Relaxed surfaces of TaNb3C4 (Cmmm)

Miller indices refer to the conventional cell with roughly a = 6.4 Å, b = 9.0 Å, c = 3.2 Å. A slab's termination, or an adsorbate's site, needn't be the most stable one. Unless it was free, the lattice is the bulk crystal's, which may come from another functional.

A (201) slab (16 C, 12 Nb and 4 Ta atoms), relaxed in RPBE:
32
Lattice="6.3681 0 0 -0.0087 6.3681 0 0 0 21.6724" pbc="T T F"
C 1.597 1.599 7.431
C 4.767 1.599 7.415
C 1.593 4.769 7.415
C 4.763 4.77 7.414
Ta 3.181 3.185 7.601
Nb 6.362 3.186 7.603
Nb 3.178 6.366 7.603
Nb 6.359 6.367 7.612
C 0.008 0.008 9.68
C 3.177 0.008 9.659
C 0.004 3.177 9.659
C 3.173 3.177 9.652
Ta 1.587 1.589 9.78
Nb 4.78 1.587 9.781
Nb 1.58 4.782 9.781
Nb 4.775 4.782 9.779
Ta 0.005 0.005 11.893
Nb 3.18 0.007 11.892
Nb 0.003 3.18 11.892
Nb 3.175 3.18 11.894
C 1.583 1.585 11.992
C 4.782 1.585 12.013
C 1.579 4.785 12.013
C 4.778 4.784 12.02
Nb 1.592 1.594 14.06
Nb 4.773 1.595 14.069
Nb 1.589 4.775 14.069
Ta 4.77 4.777 14.071
C 6.354 6.363 14.241
C 3.188 3.192 14.258
C 6.358 3.192 14.258
C 3.184 6.363 14.258

A (201) slab with H added as an adsorbate (16 C, 1 H, 12 Nb and 4 Ta atoms), relaxed in RPBE with the first 16 atoms held:
33
Lattice="6.3681 0 0 -0.0087 6.3681 0 0 0 21.6724" pbc="T T F"
C 1.597 1.599 6.181
C 4.767 1.599 6.165
C 1.593 4.769 6.165
C 4.763 4.77 6.164
Ta 3.181 3.185 6.351
Nb 6.362 3.186 6.353
Nb 3.178 6.366 6.353
Nb 6.359 6.367 6.362
C 0.008 0.008 8.43
C 3.177 0.008 8.409
C 0.004 3.177 8.409
C 3.173 3.177 8.402
Ta 1.587 1.589 8.53
Nb 4.78 1.587 8.531
Nb 1.58 4.782 8.531
Nb 4.775 4.782 8.529
C 1.585 1.588 10.737
Nb 3.236 3.241 10.659
Nb 6.305 3.239 10.659
Nb 3.231 6.31 10.659
Ta 6.314 6.323 10.66
C 4.781 1.585 10.77
C 1.578 4.783 10.77
C 4.78 4.787 10.761
Nb 1.59 1.593 12.774
Nb 4.774 1.596 12.834
Nb 1.59 4.776 12.834
C 0.005 0.005 12.979
C 3.184 0.003 12.993
C -0.001 3.184 12.992
C 3.18 3.184 12.991
Ta 4.771 4.777 13.019
H 4.784 4.787 14.842

A (201) slab with H added as an adsorbate (16 C, 1 H, 12 Nb and 4 Ta atoms), relaxed in RPBE with the first 16 atoms held:
33
Lattice="6.3681 0 0 -0.0087 6.3681 0 0 0 21.6724" pbc="T T F"
C 1.597 1.599 6.181
C 4.767 1.599 6.165
C 1.593 4.769 6.165
C 4.763 4.77 6.164
Ta 3.181 3.185 6.351
Nb 6.362 3.186 6.353
Nb 3.178 6.366 6.353
Nb 6.359 6.367 6.362
C 0.008 0.008 8.43
C 3.177 0.008 8.409
C 0.004 3.177 8.409
C 3.173 3.177 8.402
Ta 1.587 1.589 8.53
Nb 4.78 1.587 8.531
Nb 1.58 4.782 8.531
Nb 4.775 4.782 8.529
Nb -0.003 3.186 10.566
Nb 3.181 0.004 10.675
Ta 6.367 0.003 10.651
C 1.579 1.591 10.746
Nb 3.178 3.187 10.65
C 4.783 1.592 10.768
C 1.574 4.783 10.768
C 4.781 4.78 10.781
Nb 1.613 1.575 12.814
Nb 4.744 1.574 12.825
Nb 1.611 4.806 12.825
Ta 4.747 4.8 12.832
C 6.36 0.001 12.988
C 3.182 3.195 13.007
C 3.18 6.367 13.055
C 6.347 3.205 13.371
H 0.019 3.166 14.494
